Relaxed structures from a DFT study of these cases:
- the reaction MoOCl4 → MoOCl4* (in which the surface's O-H bond parts) on amorphous HfO2 with 6.7 OH per nm²
- the reaction MoOCl4 → MoOCl3* + Cl* on amorphous HfO2 with 6.7 OH per nm²
- the reaction O-H* + MoOCl4 → O-MoOCl3* + HCl on amorphous HfO2 with 6.7 OH per nm²
- MoOCl4 adsorbed on amorphous HfO2 with 6.7 OH per nm²

They can include metastable forms and reference structures, such as a clean host or a free molecule. Learned potentials proposed many of the starting structures, and made any amorphous part.

A slab (Cl4H14Hf28MoO64), relaxed in r2SCAN+rVV10 with the first 49 atoms held:
111
Lattice="11.0452 0 0 -0.3012 10.8186 0 0 0 32.5" pbc="T T F"
H 3.936 6.808 6
O 4.147 7.473 6.655
H 0.503 1.544 7.021
H 2.618 3.776 7.005
O 1.034 0.885 7.479
O 1.971 3.436 7.627
H 6.892 8.544 7.691
O 1.544 9.102 7.869
O 9.528 8.735 8.066
Hf 3.057 7.979 8.209
H 4.377 10.627 8.22
O 2.018 6.307 8.3
O 4.565 9.685 8.312
O 6.901 8.257 8.61
Hf -0.088 9.996 8.559
O 10.165 4.413 8.75
Hf 2.333 1.742 8.914
O 4.261 1.958 8.916
Hf 1.026 4.792 8.981
H 6.879 6.044 8.958
O 9.872 0.572 9.287
O 6.962 5.309 9.578
O 7.571 2.533 9.751
Hf 8.725 8.243 9.782
O 1.72 0.124 9.932
Hf 5.617 9.168 10.042
O 1.548 3.061 10.13
Hf 8.717 4.309 10.109
O 3.958 7.954 10.117
Hf 5.618 2.347 10.356
O 9.403 6.454 10.389
O 10.53 9.066 10.431
O 5.564 0.263 10.567
Hf 8.797 1.012 10.78
O 7.66 9.826 10.836
O 0.983 5.385 10.872
O 5.046 4.194 10.951
O 6.887 7.56 10.973
O 9.74 2.813 11.216
Hf 6.206 5.764 11.69
O 1.466 8.172 11.661
Hf 0.733 10.249 11.7
Hf -0.152 6.857 11.828
Hf 0.517 3.438 11.92
O 7.726 4.499 11.956
O 4.279 2.079 12.061
O 6.846 1.814 12.203
Hf 3.387 7.977 12.179
O 5.192 9.052 12.168
O 9.959 0.184 12.264
O 0.996 1.495 12.36
O 4.183 6.141 12.361
O 10.287 5.048 12.607
O 2.785 10.191 12.571
Hf 5.143 0.309 12.654
Hf 7.385 8.707 12.746
Hf 4.038 3.944 12.81
O 9.407 8.113 12.825
O 2.059 4.088 13.151
O 6.802 6.872 13.433
O 6.701 10.467 13.499
Hf 7.428 3.161 13.594
O 5.791 4.379 13.62
O 0.434 9.912 13.734
O 0.413 6.856 13.931
Hf 10.752 1.065 13.998
O -0.05 3.152 14.195
O 8.826 1.775 14.323
O 3.008 8.099 14.25
O 4.458 0.106 14.559
O 3.831 2.744 14.595
Hf 10.294 5.149 14.595
O 8.303 4.745 14.821
Hf 10.159 8.622 14.768
Hf 2.253 10.1 14.766
O 7.867 8.712 14.906
O 6.462 1.923 14.991
H 5.585 5.222 15.025
O 1.525 1.208 15.081
Hf 1.9 3.31 15.07
Hf 7.815 0.207 15.171
O 3.244 5.156 15.31
Hf 7.514 6.639 15.291
Hf 1.944 6.829 15.406
O 9.546 10.521 15.373
O 9.528 6.842 15.633
O 0.812 4.988 15.843
O 5.768 5.689 15.898
O 0.976 8.629 15.865
Hf 4.714 1.583 15.968
O 6.421 0.186 16.743
O 3.094 10.789 16.691
O 2.965 3.004 16.944
Hf 4.142 4.967 17.098
O 5.415 3.241 17.194
H 6.366 3.391 17.186
O 3.035 6.815 17.178
H 5.888 10.24 17.281
H 2.797 0.001 17.444
O 7.275 7.283 17.378
H 2.585 2.867 17.822
H 6.539 6.804 17.898
H 3.041 7.343 17.996
H 8.007 7.489 17.967
O 5.417 6.01 18.478
Cl 3.028 4.634 19.364
Cl 3.836 8.049 19.889
Mo 5.311 6.182 20.301
Cl 6.228 4.087 20.62
O 6.651 7.112 20.637
Cl 4.221 6.001 22.308
